Relaxed surfaces of SrNi2Ga2 (I4/mmm)

Miller indices refer to the conventional cell with roughly a = 4.2 Å, c = 10.0 Å. A slab's termination, or an adsorbate's site, needn't be the most stable one. Unless it was free, the lattice is the bulk crystal's, which may come from another functional.

A (001) slab with H added as an adsorbate (8 Ga, 1 H, 8 Ni and 4 Sr atoms), relaxed in RPBE with the first 11 atoms held:
21
Lattice="6.1599 0 0 0 6.1599 0 0 0 25.6823" pbc="T T F"
Sr 0 0 6.797
Ga 3.08 0 8.013
Ga 0 3.08 8.013
Ni 1.551 1.551 9.034
Ni 4.609 1.551 9.034
Ni 1.551 4.609 9.034
Ni 4.609 4.609 9.034
Ga 0 0 10.149
Ga 3.08 3.08 10.161
Sr 3.08 0 11.591
Sr 0 3.08 11.591
Ga 3.234 3.08 13.032
Ga 6.156 0 13.229
Ni 1.493 1.782 14.103
Ni 1.493 4.377 14.103
Ni 4.33 1.264 14.326
Ni 4.33 4.896 14.326
Ga 5.807 3.08 14.945
Ga 2.438 0 15.345
H 4.619 0 15.354
Sr 2.833 3.08 16.445

A (001) slab with H added as an adsorbate (8 Ga, 1 H, 8 Ni and 4 Sr atoms), relaxed in RPBE with the first 11 atoms held:
21
Lattice="6.1599 0 0 0 6.1599 0 0 0 25.6823" pbc="T T F"
Sr 0 0 6.797
Ga 3.08 0 8.013
Ga 0 3.08 8.013
Ni 1.551 1.551 9.034
Ni 4.609 1.551 9.034
Ni 1.551 4.609 9.034
Ni 4.609 4.609 9.034
Ga 0 0 10.149
Ga 3.08 3.08 10.161
Sr 3.08 0 11.591
Sr 0 3.08 11.591
Ga 0.071 0 13.112
Ga 3.108 3.08 13.053
Ni 4.543 1.412 14.117
Ni 4.543 4.748 14.117
Ni 1.47 1.685 14.174
Ni 1.47 4.475 14.174
Ga 2.875 0 15.152
Ga 5.976 3.08 15.208
Sr 3.061 3.08 16.437
H 5.567 3.08 16.879

A (001) slab with H added as an adsorbate (8 Ga, 1 H, 8 Ni and 4 Sr atoms), relaxed in RPBE with the first 11 atoms held:
21
Lattice="6.1599 0 0 0 6.1599 0 0 0 25.6823" pbc="T T F"
Sr 0 0 6.797
Ga 3.08 0 8.013
Ga 0 3.08 8.013
Ni 1.551 1.551 9.034
Ni 4.609 1.551 9.034
Ni 1.551 4.609 9.034
Ni 4.609 4.609 9.034
Ga 0 0 10.149
Ga 3.08 3.08 10.161
Sr 3.08 0 11.591
Sr 0 3.08 11.591
Ga 0 0 13.084
Ga 3.08 3.08 13.058
Ni 1.539 1.54 14.146
Ni 4.621 1.54 14.146
Ni 1.539 4.62 14.146
Ni 4.621 4.62 14.146
Ga 3.08 0 15.18
Ga 0 3.08 15.208
Sr 3.08 3.08 16.429
H 0 3.08 16.909

A (001) slab (8 Ga, 8 Ni and 4 Sr atoms), relaxed in RPBE with the first 11 atoms held:
20
Lattice="6.1599 0 0 0 6.1599 0 0 0 25.6823" pbc="T T F"
Sr 0 0 6.797
Ga 3.08 0 8.013
Ga 0 3.08 8.013
Ni 1.551 1.551 9.034
Ni 4.609 1.551 9.034
Ni 1.551 4.609 9.034
Ni 4.609 4.609 9.034
Ga 0 0 10.149
Ga 3.08 3.08 10.161
Sr 3.08 0 11.591
Sr 0 3.08 11.591
Ga 0.01 0 13.043
Ga 3.094 3.08 13.022
Ni 1.51 1.577 14.146
Ni 1.51 4.582 14.146
Ni 4.611 1.505 14.152
Ni 4.611 4.654 14.152
Ga 3.022 0 15.153
Ga 6.112 3.08 15.187
Sr 3.05 3.08 16.383
